Relaxed structures from a DFT study of the Σ7 (321)[-111] symmetric tilt grain boundary in fluorite NiSi2

They can include metastable forms and reference structures, such as a clean host or a free molecule. Learned potentials proposed many of the starting structures, and made any amorphous part.

One form of the boundary (34 Ni and 68 Si atoms), relaxed in r2SCAN:
102
Lattice="6.2193 5.8176 0 -3.1097 5.8176 0 0 0 25.2741" pbc="T T T"
Si 0.798 6.92 0.019
Ni 3.133 6.931 0.002
Si 5.459 6.918 0.02
Si 0.794 3.16 0.715
Ni 3.115 3.18 0.732
Si 2.34 8.998 0.713
Ni 0.052 5.237 1.427
Si -2.278 5.253 1.44
Si 2.375 5.267 1.453
Ni 0.065 1.493 2.181
Si -0.725 7.311 2.187
Si 3.941 7.346 2.15
Si -0.746 3.576 2.848
Ni 3.132 9.42 2.828
Si 0.826 9.423 2.872
Si 0.84 5.644 3.577
Ni 3.189 5.714 3.59
Si 5.538 5.674 3.687
Ni 0.123 7.713 4.274
Si 0.837 1.879 4.427
Si 2.461 7.774 4.424
Ni 0.015 3.995 4.931
Si 2.36 3.955 4.909
Si 3.945 9.754 5.005
Ni 0.109 0.198 5.845
Si 3.901 6.066 5.817
Si -0.617 6.049 5.885
Si 1.016 7.851 6.539
Si 0.845 4.07 7.025
Ni 3.178 4.118 6.973
Si 2.414 9.856 6.954
Si -0.686 1.741 7.476
Ni 3.188 7.623 7.515
Si -0.706 5.609 8.357
Ni 3.175 11.388 8.445
Si 3.934 5.631 8.467
Ni 0.016 3.427 9.043
Si 2.424 3.444 9.017
Si 3.909 9.269 8.992
Si 2.324 7.236 9.657
Si 0.834 1.411 9.785
Ni 0.032 7.195 9.858
Si 0.798 5.111 10.474
Si 5.456 5.128 10.513
Ni 3.108 5.129 10.551
Si -0.768 3.045 11.172
Si 0.802 8.869 11.202
Ni 3.136 8.879 11.198
Ni -0.02 0.975 11.945
Si -0.79 6.792 11.933
Si 3.862 6.808 11.917
Ni -0.023 4.704 12.639
Si -2.349 4.718 12.657
Si 2.312 4.715 12.656
Si 0.77 2.638 13.35
Ni -0.006 8.455 13.369
Si 2.316 8.475 13.352
Si 0.735 6.368 14.09
Ni 3.058 6.399 14.064
Si 5.388 6.383 14.077
Si -0.832 4.289 14.787
Si 3.834 4.324 14.824
Ni 3.045 10.142 14.818
Ni -0.023 2.215 15.465
Si 2.283 2.213 15.509
Si 3.856 8.06 15.485
Ni -0.079 5.922 16.227
Si 2.27 5.991 16.214
Si -2.429 5.961 16.324
Ni 2.986 3.922 16.911
Si 0.648 3.861 17.061
Si 2.273 9.756 17.064
Si 0.75 7.68 17.546
Si -0.835 1.882 17.642
Ni 3.095 7.641 17.568
Si -0.791 5.569 18.454
Si 3.726 5.586 18.522
Ni 3 11.437 18.482
Si 2.094 3.784 19.176
Si 0.696 1.78 19.591
Ni -0.068 7.517 19.61
Si 2.265 7.565 19.662
Si 3.796 9.894 20.113
Ni -0.079 4.012 20.152
Si 3.816 6.026 20.994
Ni -0.065 0.247 21.082
Si -0.824 6.004 21.104
Si -0.799 2.367 21.629
Si 0.686 8.192 21.654
Ni 3.093 8.208 21.68
Si 0.785 4.399 22.294
Si 2.275 10.225 22.422
Ni 3.078 4.44 22.495
Si -2.346 6.508 23.15
Si 2.311 6.524 23.111
Ni 0.002 6.506 23.188
Ni -0.027 2.756 23.835
Si 2.308 2.767 23.839
Si 3.877 8.59 23.809
Si -0.753 4.828 24.554
Si 3.899 4.844 24.57
Ni 3.129 10.66 24.582

One form of the boundary (34 Ni and 68 Si atoms), relaxed in r2SCAN:
102
Lattice="6.2193 5.8176 0 -3.1097 5.8176 0 0 0 25.2628" pbc="T T T"
Ni 4.652 4.712 0.002
Si -0.773 6.802 0.694
Ni 1.563 6.785 0.69
Si 3.9 6.795 0.741
Si -0.747 3.049 1.439
Ni 1.585 3.052 1.426
Si 0.794 8.853 1.447
Ni -1.541 5.133 2.079
Si 0.813 5.125 2.122
Si 5.464 5.122 2.148
Si 2.383 7.21 2.848
Si 0.816 1.407 2.927
Ni 4.728 7.214 2.883
Si 2.363 3.444 3.636
Ni 1.585 9.232 3.567
Si 3.949 9.301 3.593
Si -0.702 5.631 4.165
Ni 1.634 5.554 4.206
Si 3.95 5.57 4.299
Ni 1.609 1.796 5.066
Si -0.767 1.886 5.22
Si 0.859 7.568 5.157
Ni -1.504 4.12 5.628
Si 2.374 9.906 5.604
Si 0.814 3.981 5.695
Ni 1.64 6.041 6.786
Si -0.811 6.078 6.82
Si 4.046 6.128 6.776
Si 2.347 3.953 7.626
Ni 1.535 9.829 7.685
Si 3.908 9.779 7.706
Si 0.856 1.95 8.221
Si 2.382 7.717 8.203
Ni 4.754 7.731 8.39
Si 0.854 5.675 8.935
Si 5.491 5.66 9.023
Ni -1.49 5.694 9.053
Si -0.736 3.605 9.765
Ni 1.577 3.611 9.814
Si 0.798 9.402 9.772
Ni 1.59 7.318 10.439
Si -0.754 7.346 10.465
Si 3.914 7.324 10.45
Ni 4.705 5.249 11.193
Si -2.3 5.262 11.177
Si 2.367 5.265 11.183
Ni -1.562 3.185 11.927
Si 0.773 3.178 11.915
Si 2.336 8.984 11.896
Ni -1.542 6.923 12.634
Si 0.781 6.923 12.595
Si 5.454 6.923 12.603
Ni 1.547 4.85 13.321
Si 3.882 4.833 13.326
Si -0.79 4.84 13.373
Si 2.316 2.782 14.079
Ni 1.525 8.583 14.057
Si 3.856 8.587 14.071
Ni 4.65 6.502 14.71
Si -2.354 6.514 14.78
Si 2.297 6.51 14.754
Ni -1.618 4.422 15.514
Si 0.726 4.425 15.479
Si 2.294 10.229 15.559
Si -0.839 2.334 16.224
Ni 1.525 2.404 16.198
Si 0.746 8.191 16.267
Si 3.812 6.005 16.796
Ni 1.476 6.081 16.838
Si -0.841 6.065 16.93
Ni 1.501 9.839 17.697
Si 2.251 4.067 17.788
Si 3.877 9.749 17.851
Si 0.736 1.73 18.235
Ni 4.613 7.515 18.259
Si 2.296 7.654 18.326
Si -0.937 5.508 19.407
Ni 1.47 5.594 19.417
Si 3.92 5.558 19.451
Ni 1.574 1.806 20.316
Si -0.798 1.857 20.338
Si 0.763 7.682 20.257
Si 0.728 3.919 20.834
Si 2.253 9.685 20.853
Ni -1.645 3.904 21.021
Si 2.255 5.96 21.566
Ni 4.6 5.941 21.684
Si -2.381 5.975 21.655
Si 2.312 2.233 22.403
Ni 1.533 8.024 22.446
Si 3.845 8.03 22.396
Si -0.805 4.312 23.082
Ni 1.52 4.318 23.07
Si 3.863 4.29 23.096
Ni -1.596 6.386 23.824
Si 0.743 6.37 23.814
Si 5.409 6.373 23.808
Si 0.774 2.652 24.527
Si 2.336 8.458 24.547
Ni 4.672 8.45 24.558
Si -2.344 4.713 25.234
Si 2.329 4.712 25.226

One form of the boundary (34 Ni and 68 Si atoms), relaxed in r2SCAN:
102
Lattice="6.2193 5.8176 0 -3.1097 5.8176 0 0 0 25.2749" pbc="T T T"
Si 0.833 4.438 0.635
Ni 3.176 4.402 0.665
Si 2.387 10.22 0.672
Ni 0.025 6.513 1.312
Si 2.365 6.485 1.332
Si -2.281 6.514 1.356
Ni 0.082 2.806 2.075
Si 3.952 8.554 2.061
Si 2.431 2.766 2.171
Ni 3.235 10.622 2.758
Si 3.949 4.788 2.912
Si -0.647 4.866 2.907
Ni 3.127 6.905 3.415
Si 5.471 6.865 3.393
Si 0.838 6.845 3.49
Ni 3.221 3.107 4.33
Si 0.793 3.157 4.302
Si 2.495 8.958 4.37
Si -2.092 4.943 5.023
Si -0.695 6.947 5.439
Ni 0.069 1.209 5.458
Si 3.955 6.981 5.509
Si 2.424 4.649 5.962
Ni 0.078 4.712 6.001
Si 2.404 8.519 6.842
Ni 0.066 8.479 6.931
Si 0.825 2.721 6.952
Ni 3.127 6.336 7.527
Si 0.8 6.359 7.477
Si 5.534 6.352 7.502
Si -0.785 4.326 8.143
Si 3.944 4.32 8.27
Ni 3.142 10.104 8.344
Ni -0.001 2.219 9.036
Si 2.346 2.218 8.998
Si 3.908 8.019 8.959
Si -2.308 5.959 9.687
Ni 0.027 5.97 9.683
Si 2.342 5.953 9.657
Si 0.752 3.898 10.402
Ni 3.09 3.883 10.43
Si 2.32 9.7 10.418
Si -0.799 1.806 11.141
Si 0.76 7.626 11.142
Ni 3.086 7.612 11.124
Si 3.879 5.546 11.835
Si -0.795 5.565 11.837
Ni 3.103 11.363 11.854
Ni -0.053 3.489 12.549
Si 2.277 3.473 12.562
Si 3.843 9.277 12.575
Si 0.723 1.415 13.31
Ni -0.066 7.233 13.302
Si 2.276 7.197 13.272
Ni 3.085 5.123 13.95
Si 5.391 5.121 13.994
Si 0.744 5.15 13.969
Si -0.842 3.081 14.698
Ni 3.028 8.83 14.712
Si 0.679 8.869 14.809
Ni -0.125 1.013 15.396
Si -0.839 6.847 15.549
Si 3.756 6.769 15.544
Si -2.362 4.77 16.03
Ni -0.018 4.731 16.052
Si 2.272 4.79 16.127
Si 2.317 8.478 16.94
Si 0.615 2.677 17.007
Ni -0.111 8.528 16.968
Si 5.202 6.692 17.66
Si -0.845 4.655 18.147
Si 3.804 4.689 18.077
Ni 3.04 10.427 18.095
Ni 3.031 6.923 18.639
Si 0.686 6.986 18.599
Si 0.706 3.116 19.479
Ni 3.044 3.157 19.568
Si 2.284 8.914 19.59
Si -2.424 5.283 20.139
Si 2.31 5.276 20.115
Ni -0.017 5.299 20.165
Si 3.894 7.309 20.78
Si -0.835 7.316 20.908
Ni -0.032 1.531 20.981
Si -0.799 3.616 21.596
Si 0.763 9.417 21.635
Ni 3.111 9.416 21.674
Si 0.767 5.682 22.294
Ni 3.083 5.665 22.32
Si 5.417 5.676 22.325
Si 2.357 7.737 23.039
Si 0.79 1.935 23.056
Ni 0.02 7.752 23.068
Ni 0.024 4.023 23.762
Si 2.35 4.009 23.78
Si 3.909 9.83 23.778
Ni 0.007 0.272 24.492
Si -0.769 6.089 24.473
Si 3.905 6.07 24.474
Si -0.733 2.359 25.213
Ni 3.163 8.146 25.186
Si 0.833 8.162 25.199

One form of the boundary (34 Ni and 68 Si atoms), relaxed in r2SCAN:
102
Lattice="6.2193 5.8176 0 -3.1097 5.8176 0 0 0 25.2749" pbc="T T T"
Si 0.833 4.438 0.642
Ni 3.176 4.402 0.672
Si 2.387 10.221 0.679
Ni 0.025 6.513 1.32
Si 2.366 6.485 1.339
Si -2.281 6.515 1.363
Ni 0.082 2.806 2.082
Si 3.952 8.554 2.068
Si 2.431 2.766 2.179
Ni 3.235 10.623 2.766
Si 3.949 4.788 2.919
Si -0.647 4.866 2.914
Ni 3.127 6.905 3.422
Si 5.471 6.865 3.4
Si 0.838 6.845 3.497
Ni 3.221 3.107 4.338
Si 0.793 3.157 4.31
Si 2.495 8.958 4.377
Si -2.092 4.943 5.03
Si -0.695 6.947 5.446
Ni 0.07 1.209 5.465
Si 3.955 6.98 5.517
Si 2.424 4.649 5.969
Ni 0.078 4.712 6.009
Si 2.404 8.519 6.849
Ni 0.066 8.479 6.938
Si 0.825 2.721 6.96
Ni 3.127 6.336 7.535
Si 0.8 6.359 7.485
Si 5.534 6.352 7.509
Si -0.785 4.326 8.15
Si 3.944 4.319 8.277
Ni 3.142 10.104 8.351
Ni -0.001 2.219 9.043
Si 2.346 2.218 9.005
Si 3.908 8.019 8.966
Si -2.308 5.959 9.695
Ni 0.027 5.97 9.69
Si 2.342 5.953 9.664
Si 0.752 3.898 10.409
Ni 3.09 3.883 10.437
Si 2.32 9.7 10.425
Si -0.799 1.805 11.148
Si 0.76 7.626 11.15
Ni 3.086 7.612 11.131
Si 3.878 5.546 11.843
Si -0.795 5.565 11.844
Ni 3.103 11.363 11.862
Ni -0.054 3.489 12.556
Si 2.277 3.473 12.569
Si 3.843 9.276 12.583
Si 0.723 1.415 13.317
Ni -0.066 7.233 13.31
Si 2.276 7.197 13.279
Ni 3.085 5.123 13.957
Si 5.391 5.121 14.001
Si 0.744 5.15 13.977
Si -0.842 3.081 14.706
Ni 3.028 8.83 14.72
Si 0.679 8.869 14.816
Ni -0.125 1.013 15.403
Si -0.839 6.847 15.556
Si 3.756 6.769 15.551
Si -2.362 4.77 16.038
Ni -0.018 4.731 16.059
Si 2.271 4.79 16.135
Si 2.317 8.478 16.947
Si 0.615 2.677 17.015
Ni -0.111 8.528 16.975
Si 5.202 6.692 17.668
Si 3.804 4.689 18.084
Ni 3.04 10.427 18.103
Si -0.845 4.655 18.154
Ni 3.031 6.923 18.646
Si 0.686 6.986 18.607
Si 0.705 3.117 19.486
Ni 3.044 3.157 19.575
Si 2.284 8.914 19.597
Si -2.424 5.284 20.146
Si 2.31 5.276 20.122
Ni -0.017 5.3 20.172
Si 3.894 7.309 20.788
Si -0.835 7.316 20.915
Ni -0.032 1.532 20.988
Si -0.799 3.616 21.603
Si 0.763 9.417 21.642
Ni 3.111 9.416 21.681
Si 0.767 5.682 22.302
Ni 3.083 5.666 22.327
Si 5.417 5.676 22.332
Si 2.357 7.737 23.046
Si 0.79 1.936 23.063
Ni 0.02 7.752 23.075
Ni 0.024 4.023 23.769
Si 2.35 4.009 23.787
Si 3.909 9.83 23.786
Ni 0.007 0.272 24.499
Si -0.769 6.09 24.48
Si 3.905 6.07 24.482
Si -0.733 2.359 25.22
Ni 3.163 8.146 25.193
Si 0.833 8.163 25.206

One form of the boundary (66 Ni and 132 Si atoms), relaxed in r2SCAN:
198
Lattice="6.2193 5.8176 0 -6.2193 11.6353 0 0 0 24.479" pbc="T T T"
Si -0.856 9.617 0.045
Si -0.842 5.904 0.649
Ni 1.478 5.89 0.595
Si -3.976 11.71 0.643
Si 3.819 5.881 0.67
Si 0.681 11.679 0.746
Ni -1.638 11.678 0.765
Ni 1.466 2.13 1.336
Si -0.84 2.129 1.351
Si 0.689 7.943 1.354
Si -2.427 13.785 1.385
Si -3.973 7.955 1.488
Ni -1.646 7.961 1.468
Ni -1.61 4.219 2.022
Si 0.724 4.211 2.039
Si 2.278 10.047 2.089
Ni -4.7 10.071 2.116
Si -0.836 15.875 2.123
Si -2.376 10.053 2.272
Si -2.428 6.247 2.819
Si 2.315 6.3 2.762
Ni 4.642 6.308 2.828
Si -5.471 12.13 2.854
Ni 1.454 12.071 2.899
Si -0.889 12.112 2.964
Ni 1.487 8.382 3.432
Si 2.268 2.515 3.539
Si 3.854 8.391 3.476
Ni -1.651 14.224 3.487
Si 0.661 14.209 3.506
Si -0.835 8.409 3.611
Ni 1.556 4.621 4.112
Si -0.762 4.636 4.195
Si -3.945 10.465 4.35
Si 3.859 4.652 4.392
Si 0.752 10.42 4.425
Ni -1.554 10.492 4.554
Si 0.75 6.661 4.8
Ni -1.65 6.65 4.898
Si 5.459 6.621 5.009
Ni -4.701 12.5 4.991
Si 2.268 12.426 5.067
Si -2.409 12.651 5.158
Ni -1.525 3.01 5.53
Si 2.341 8.877 5.527
Si 0.813 3.018 5.623
Ni 1.389 14.582 5.553
Si -2.514 8.708 5.676
Si -0.952 14.591 5.741
Ni 4.676 4.965 6.716
Si -2.087 4.969 6.842
Ni 1.61 7.133 6.803
Si 3.845 7.096 6.775
Si -0.632 7.163 6.824
Ni 1.824 10.821 6.82
Si -5.331 10.867 6.77
Si -1.026 11.214 6.879
Si 0.644 12.898 6.901
Si 2.336 4.928 7.067
Si 0.873 2.863 7.981
Si -2.127 8.621 8.016
Ni -4.386 8.68 7.986
Ni -1.463 2.901 8.073
Si 2.42 8.843 8.083
Si 5.525 6.46 8.502
Si -2.31 12.429 8.534
Si 2.462 12.345 8.58
Ni -4.627 12.383 8.598
Ni -1.469 6.461 8.776
Si 0.878 6.554 8.816
Si 4.067 4.432 9.073
Si 0.912 10.361 9.239
Ni -1.357 10.319 9.252
Si -3.745 10.389 9.276
Si -0.618 4.473 9.436
Ni 1.723 4.506 9.424
Si 2.426 2.399 10.015
Ni -1.488 14.05 10.022
Si 0.849 14.086 9.963
Si -0.66 8.243 10.101
Si 3.991 8.263 10.14
Ni 1.645 8.27 10.194
Ni 4.771 6.15 10.71
Si -5.349 11.985 10.717
Si -0.684 12.014 10.666
Si -2.248 6.121 10.848
Si 2.466 6.164 10.817
Ni 1.653 11.97 10.753
Si -2.229 9.912 11.4
Si -0.686 15.713 11.396
Si 0.898 4.092 11.538
Ni -4.553 9.931 11.463
Ni -1.438 4.08 11.608
Si 2.437 9.921 11.558
Si -3.813 7.85 12.13
Si -2.253 13.652 12.148
Si -0.692 1.966 12.206
Ni 1.627 1.996 12.209
Ni -1.483 7.833 12.206
Si 0.856 7.835 12.284
Ni -1.478 11.563 12.835
Si 3.976 5.743 12.882
Si 0.842 11.549 12.889
Si -3.819 11.572 12.91
Si -0.681 5.774 12.985
Ni 1.638 5.775 13.005
Si 2.427 3.668 13.625
Si -0.689 9.51 13.593
Ni -1.466 15.323 13.575
Si 0.84 15.324 13.591
Ni 1.646 9.492 13.708
Si 3.973 9.498 13.728
Si -2.278 7.406 14.328
Si -0.724 13.242 14.278
Ni 1.61 13.234 14.262
Si 0.836 1.578 14.362
Ni 4.7 7.382 14.355
Si 2.376 7.4 14.512
Si -2.315 11.153 15.001
Si 5.471 5.323 15.093
Ni -1.454 5.382 15.138
Ni -4.642 11.145 15.067
Si 2.428 11.206 15.058
Si 0.889 5.341 15.203
Si -0.661 3.244 15.745
Ni 1.651 3.229 15.726
Si -3.854 9.062 15.716
Ni -1.487 9.071 15.672
Si -2.268 14.938 15.778
Si 0.835 9.044 15.85
Ni -1.556 12.832 16.352
Si 0.762 12.817 16.435
Si 3.945 6.988 16.589
Si -3.859 12.801 16.632
Si -0.752 7.033 16.664
Ni 1.554 6.961 16.793
Si -0.75 10.792 17.04
Ni 1.65 10.803 17.137
Ni 4.701 4.953 17.23
Si -5.459 10.832 17.249
Si -2.268 5.027 17.306
Si 2.409 4.801 17.397
Ni -1.389 2.871 17.792
Si -2.341 8.576 17.767
Ni 1.525 14.443 17.77
Si 2.514 8.745 17.915
Si -0.813 14.435 17.863
Si 0.952 2.862 17.981
Si 5.331 6.586 19.01
Ni -1.61 10.32 19.043
Si -3.845 10.357 19.014
Ni -4.676 12.488 18.956
Si -0.644 4.555 19.14
Si 1.026 6.239 19.119
Ni -1.824 6.632 19.06
Si 0.632 10.29 19.063
Si 2.087 12.484 19.082
Si -2.336 12.525 19.307
Ni 4.386 8.773 20.225
Si -0.873 14.59 20.221
Si -2.42 8.61 20.323
Si 2.127 8.832 20.256
Ni 1.463 14.552 20.313
Si -5.525 10.993 20.741
Si 2.31 5.024 20.774
Si -2.462 5.108 20.82
Ni 4.627 5.07 20.837
Ni 1.469 10.992 21.015
Si -0.878 10.899 21.055
Si -4.067 13.021 21.313
Si -0.912 7.092 21.478
Ni 1.357 7.134 21.492
Si 3.745 7.064 21.515
Ni -1.723 12.947 21.663
Si 0.618 12.98 21.676
Si -0.849 3.367 22.202
Ni 1.488 3.403 22.262
Si 0.66 9.21 22.341
Si -2.426 15.054 22.255
Si -3.991 9.19 22.38
Ni -1.645 9.183 22.433
Si 0.684 5.439 22.906
Ni -4.771 11.303 22.949
Ni -1.653 5.483 22.993
Si 5.349 5.468 22.957
Si -2.466 11.289 23.056
Si 2.248 11.332 23.087
Si 0.686 1.74 23.635
Si 2.229 7.541 23.639
Ni 4.553 7.522 23.702
Si -2.437 7.532 23.797
Si -0.898 13.361 23.778
Ni 1.438 13.373 23.847
Si 2.253 3.801 24.387
Ni 1.483 9.62 24.445
Si 3.813 9.603 24.37
Ni -1.627 15.457 24.448
Si 0.692 15.487 24.445

One form of the boundary (34 Ni and 68 Si atoms), relaxed in r2SCAN:
102
Lattice="6.2193 5.8176 0 -3.1097 5.8176 0 0 0 25.5606" pbc="T T T"
Si 4.678 4.438 0
Si 1.577 6.523 0.686
Ni 3.915 6.533 0.666
Si 0.032 0.692 0.782
Ni 0.796 8.57 1.427
Si 3.124 8.589 1.415
Si 1.572 2.765 1.495
Si 3.097 4.848 2.053
Ni 0.776 4.859 2.052
Si -1.536 4.86 2.178
Si 0.076 6.916 2.928
Si 4.714 6.925 2.867
Ni 0.854 1.118 2.958
Ni 3.917 8.995 3.491
Si 0.007 3.239 3.616
Si 1.637 8.964 3.641
Ni 3.879 5.221 4.087
Si 1.589 5.239 4.236
Si 3.083 11.023 4.319
Si 3.309 7.282 5.045
Ni 0.904 7.293 5.062
Si -1.422 7.393 5.12
Ni 0.794 3.61 5.699
Si 3.183 3.693 5.652
Si -0.919 2.122 6.334
Si -2.938 5.81 6.66
Ni -0.664 6.249 7.008
Si 1.654 6.492 7.112
Ni 2.387 4.281 7.722
Si 1.667 10.024 7.71
Si 0.049 4.233 7.757
Si 0.015 7.987 8.443
Si 4.612 8.009 8.569
Ni 2.33 8.036 8.679
Si 3.177 5.916 9.119
Si -1.521 5.952 9.095
Ni 5.488 5.933 9.239
Si 1.597 3.856 9.844
Ni -0.74 3.872 9.905
Si 3.132 9.71 9.947
Si 0.017 1.784 10.604
Ni -0.785 7.607 10.651
Si 1.533 7.618 10.702
Si 0.009 5.532 11.305
Ni 2.346 5.518 11.31
Si 4.674 5.524 11.342
Si -1.552 3.44 12.039
Si 3.114 3.462 12.059
Ni 2.333 9.293 12.128
Si 3.121 7.193 12.742
Si -1.568 7.197 12.78
Ni 5.443 7.185 12.771
Ni -0.806 5.102 13.446
Si 1.532 5.112 13.467
Si 3.078 10.943 13.563
Si -0.015 3.046 14.195
Ni 2.314 3.065 14.207
Si 1.537 8.871 14.275
Si 0.013 6.788 14.834
Ni 2.334 6.776 14.832
Si 4.646 6.775 14.958
Si -1.605 4.71 15.647
Si 3.033 4.719 15.708
Ni 2.256 10.518 15.738
Ni -0.807 2.64 16.271
Si 1.472 2.671 16.421
Si 3.102 8.396 16.396
Ni -0.77 6.414 16.867
Si 1.521 6.396 17.016
Si 0.027 0.613 17.099
Ni 2.205 4.342 17.842
Si -0.2 4.354 17.825
Si 4.532 4.242 17.9
Si -0.074 7.942 18.432
Ni 2.315 8.026 18.479
Si 4.029 9.513 19.114
Si 6.048 5.826 19.44
Ni 3.774 5.386 19.788
Si 1.456 5.143 19.892
Si 1.442 1.611 20.491
Ni 0.723 7.354 20.502
Si 3.061 7.403 20.537
Si 3.095 3.649 21.223
Si -1.502 3.626 21.35
Ni 0.779 3.599 21.459
Si -0.068 5.719 21.9
Si 4.631 5.684 21.875
Ni -2.379 5.702 22.02
Si 1.513 7.779 22.624
Si -0.022 1.925 22.728
Ni 3.849 7.763 22.685
Ni 3.894 4.028 23.431
Si 3.093 9.851 23.384
Si 1.576 4.017 23.483
Si -1.564 6.112 24.122
Ni 0.764 6.117 24.091
Si 3.1 6.104 24.085
Si -0.004 8.173 24.84
Si 4.662 8.195 24.819
Ni 0.777 2.342 24.909
Si -0.012 4.442 25.522
Ni -2.333 4.45 25.551

One form of the boundary (32 Ni and 64 Si atoms), relaxed in r2SCAN:
96
Lattice="6.2193 5.8176 0 -3.1097 5.8176 0 0 0 24.0963" pbc="T T T"
Ni 2.324 3.819 0.585
Si 1.536 9.624 0.588
Si 0.014 3.828 0.726
Si 0.05 0.077 1.401
Si 1.624 5.882 1.446
Ni -0.703 5.916 1.47
Ni -0.75 2.14 2.039
Si 1.562 2.205 2.153
Si 3.189 7.93 2.164
Ni 2.326 10.005 2.618
Si -1.582 4.179 2.841
Si 3.143 4.205 2.758
Si 4.864 6.24 3.587
Ni 2.455 6.258 3.575
Si 0.133 6.371 3.636
Ni 2.354 2.588 4.236
Si 1.635 8.477 4.183
Si 0.645 1.097 4.864
Si -1.371 4.782 5.18
Ni 0.912 5.199 5.499
Si 3.231 5.449 5.621
Si 3.237 8.982 6.222
Si 1.619 3.198 6.294
Ni 0.844 9.06 6.26
Si 1.586 6.938 6.945
Si -0.035 1.155 7.101
Ni 3.902 6.993 7.188
Si 0.045 4.907 7.589
Ni -2.274 4.886 7.748
Si 4.744 4.879 7.654
Ni 0.83 2.848 8.437
Si 0.053 8.64 8.383
Si -1.516 2.851 8.454
Si -1.537 6.562 9.111
Ni 0.77 6.554 9.137
Si 3.094 6.563 9.204
Si 1.581 4.503 9.844
Ni 3.912 4.483 9.862
Si 3.127 10.282 9.853
Si 1.585 8.227 10.542
Si 0.014 2.426 10.572
Ni 3.911 8.222 10.616
Ni -2.364 6.144 11.259
Si -0.027 6.149 11.267
Si 4.639 6.137 11.339
Si -1.56 4.094 12.01
Ni 0.771 4.106 11.998
Si 3.102 4.081 12.038
Si 1.574 2.012 12.636
Ni 0.786 7.817 12.633
Si 3.096 7.808 12.774
Si 3.059 11.558 13.449
Ni 3.813 5.72 13.518
Si 1.486 5.754 13.494
Ni 3.86 9.496 14.087
Si -0.079 3.706 14.212
Si 1.548 9.43 14.201
Ni 0.784 1.63 14.667
Si -0.033 7.43 14.807
Si 4.691 7.456 14.889
Si -1.755 5.395 15.635
Ni 0.654 5.377 15.623
Si 2.977 5.264 15.684
Si 1.475 3.158 16.231
Ni 0.756 9.047 16.284
Si 2.465 10.538 16.912
Si 4.481 6.853 17.228
Ni 2.198 6.436 17.547
Si -0.122 6.186 17.669
Ni 2.265 2.576 18.308
Si -0.127 2.654 18.27
Si 1.49 8.437 18.342
Si 1.524 4.697 18.993
Si 3.144 10.48 19.149
Ni -0.793 4.642 19.236
Si 3.065 6.728 19.637
Si -1.634 6.756 19.702
Ni 5.383 6.749 19.796
Si 3.057 2.996 20.431
Ni 2.28 8.787 20.485
Si 4.625 8.784 20.502
Ni 2.339 5.082 21.185
Si 4.647 5.073 21.159
Si 0.016 5.073 21.252
Si -0.017 1.353 21.902
Si 1.529 7.133 21.892
Ni -0.803 7.152 21.91
Si 1.525 3.408 22.591
Si 3.096 9.209 22.62
Ni -0.802 3.413 22.664
Si 3.136 5.487 23.315
Ni 5.474 5.491 23.307
Si -1.529 5.498 23.387
Ni 2.338 7.529 24.046
Si 4.669 7.541 24.058
Si 0.008 7.554 24.086

The cleaved cell (34 Ni and 68 Si atoms), relaxed in r2SCAN:
102
Lattice="6.2193 5.8176 0 -3.1097 5.8176 0 0 0 38.2741" pbc="T T F"
Si 0.771 3.766 7.148
Ni 3.103 3.785 7.237
Si 2.322 9.721 7.199
Si -0.708 1.88 7.783
Si 0.806 7.58 7.855
Ni 3.14 7.668 7.91
Si -0.649 5.562 8.35
Si 3.941 5.573 8.37
Ni 3.224 11.418 8.523
Si 3.941 9.332 9.21
Si 2.326 3.449 9.253
Ni 0.022 3.501 9.401
Si 0.812 1.402 9.95
Si 2.332 7.22 9.948
Ni 0.018 7.22 10.06
Si 5.469 5.165 10.602
Ni 3.139 5.143 10.656
Si 0.792 5.167 10.701
Si -0.793 3.069 11.437
Si 0.794 8.904 11.404
Ni 3.109 8.908 11.401
Ni -0.021 0.977 12.128
Si -0.803 6.797 12.131
Si 3.883 6.813 12.078
Si -2.348 4.737 12.847
Si 2.32 4.729 12.805
Ni -0.012 4.738 12.873
Si 0.771 2.656 13.535
Si 2.3 8.494 13.54
Ni -0.011 8.475 13.56
Ni 3.063 6.408 14.214
Si 0.739 6.398 14.292
Si 5.388 6.387 14.257
Si -0.835 4.308 14.994
Si 3.837 4.341 15.006
Ni 3.044 10.15 15.008
Ni -0.025 2.221 15.643
Si 2.278 2.229 15.692
Si 3.864 8.064 15.651
Ni -0.081 5.945 16.429
Si 2.266 6.008 16.376
Si -2.423 5.974 16.506
Ni 2.981 3.943 17.093
Si 0.648 3.874 17.23
Si 2.271 9.771 17.248
Ni 3.1 7.647 17.732
Si 0.756 7.704 17.734
Si -0.832 1.901 17.828
Si -0.786 5.573 18.645
Si 3.731 5.597 18.703
Ni 3.004 11.451 18.667
Si 2.105 3.79 19.357
Si 0.709 1.782 19.78
Ni -0.059 7.521 19.8
Si 2.272 7.554 19.826
Ni -0.061 4.02 20.331
Si 3.814 9.913 20.299
Si 3.842 6.023 21.174
Ni -0.047 0.258 21.278
Si -0.811 6.006 21.295
Si -0.78 2.38 21.818
Si 0.707 8.185 21.844
Ni 3.112 8.209 21.828
Si 0.805 4.402 22.475
Si 2.287 10.22 22.596
Ni 3.091 4.435 22.665
Si -2.329 6.521 23.342
Si 2.32 6.524 23.268
Ni 0.012 6.498 23.376
Ni -0.011 2.778 24.017
Si 2.316 2.764 24.013
Si 3.895 8.601 23.97
Si 3.918 4.847 24.744
Ni 3.136 10.661 24.744
Si -0.753 4.838 24.762
Ni 3.15 6.941 25.403
Si 0.816 6.918 25.479
Si 5.471 6.926 25.465
Si 0.811 3.187 26.177
Ni 3.129 3.17 26.159
Si 2.347 8.988 26.153
Si 2.362 5.264 26.841
Si -2.269 5.27 26.887
Ni 0.042 5.263 26.916
Ni 0.077 1.521 27.611
Si 3.947 7.362 27.577
Si -0.707 7.351 27.673
Ni 3.166 9.408 28.235
Si 0.849 9.409 28.336
Si -0.735 3.583 28.352
Ni 3.177 5.696 28.881
Si 5.486 5.641 29.023
Si 0.875 5.69 29.086
Ni 0.155 7.782 29.756
Si 0.874 1.942 29.903
Si 2.499 7.754 29.93
Ni 0.073 4.03 30.392
Si 3.954 9.767 30.445
Si 2.447 4.07 30.498
Ni 0.037 0.16 31.043
Si 3.931 5.959 31.126
Si -0.75 6.085 31.086
